Relaxed surfaces of Fe3Ni2Al5 (R-3m)

Miller indices refer to the conventional cell with roughly a = 4.0 Å, c = 24.8 Å. A slab's termination, or an adsorbate's site, needn't be the most stable one. Unless it was free, the lattice is the bulk crystal's, which may come from another functional.

A (11-20) slab (20 Al, 12 Fe and 8 Ni atoms), relaxed in RPBE:
40
Lattice="7.09 0 0 2.3629 8.3423 0 0 0 20.2806" pbc="T T F"
Al 5.895 0.862 6.978
Al 3.532 2.489 6.974
Al 1.181 4.171 6.981
Al 5.921 5.854 6.974
Al 3.558 7.481 6.978
Fe 3.545 0 7.149
Fe 5.884 3.374 7.13
Fe 3.569 4.968 7.13
Ni 1.174 1.647 7.15
Ni 8.279 6.695 7.15
Fe 0 0 9.09
Al 2.372 0.836 9.128
Ni 4.729 1.656 9.141
Al 7.087 2.531 9.115
Fe 2.382 3.336 9.098
Fe 7.071 5.006 9.098
Al 2.366 5.811 9.115
Ni 4.724 6.687 9.141
Al 7.081 7.506 9.128
Al 4.726 4.171 9.155
Ni 1.184 1.656 11.14
Al 1.181 4.171 11.125
Ni 8.269 6.687 11.14
Fe 3.545 0 11.19
Al 5.917 0.836 11.153
Al 3.542 2.531 11.166
Fe 5.927 3.336 11.182
Fe 3.526 5.006 11.182
Al 5.911 5.811 11.166
Al 3.536 7.506 11.153
Fe 0 0 13.132
Ni 4.719 1.647 13.13
Ni 4.734 6.695 13.13
Fe 2.339 3.374 13.15
Fe 7.114 4.968 13.15
Al 2.35 0.862 13.302
Al 7.077 2.489 13.306
Al 4.726 4.171 13.299
Al 2.375 5.854 13.306
Al 7.103 7.481 13.302

A (11-20) slab with N added as an adsorbate (20 Al, 12 Fe, 1 N and 8 Ni atoms), relaxed in RPBE with the first 20 atoms held:
41
Lattice="7.09 0 0 2.3629 8.3423 0 0 0 20.2806" pbc="T T F"
Al 5.895 0.862 5.728
Al 3.532 2.489 5.724
Al 1.181 4.171 5.731
Al 5.921 5.854 5.724
Al 3.558 7.481 5.728
Fe 3.545 0 5.899
Ni 1.174 1.647 5.9
Fe 5.884 3.374 5.88
Fe 3.569 4.968 5.88
Ni 8.279 6.695 5.9
Fe 0 0 7.84
Fe 2.382 3.336 7.848
Fe 7.071 5.006 7.848
Al 2.372 0.836 7.878
Ni 4.729 1.656 7.891
Al 7.087 2.531 7.865
Al 4.726 4.171 7.905
Al 2.366 5.811 7.865
Ni 4.724 6.687 7.891
Al 7.081 7.506 7.878
Al 1.181 4.169 9.849
Al 5.913 0.822 9.898
Ni 1.192 1.673 9.92
Al 3.566 2.523 9.888
Al 5.883 5.815 9.889
Ni 8.258 6.665 9.919
Al 3.536 7.516 9.898
Fe 5.906 8.34 9.944
Fe 5.945 3.331 9.957
Fe 3.505 5.007 9.958
Ni 4.709 1.652 11.882
Ni 4.734 6.682 11.884
Fe 9.448 8.338 11.881
Fe 2.323 3.371 11.969
Al 4.725 4.167 12.018
Fe 7.127 4.969 11.968
Al 2.343 0.834 12.077
Al 7.045 2.439 12.084
Al 2.399 5.897 12.085
Al 7.101 7.502 12.074
N 8.271 4.172 12.978
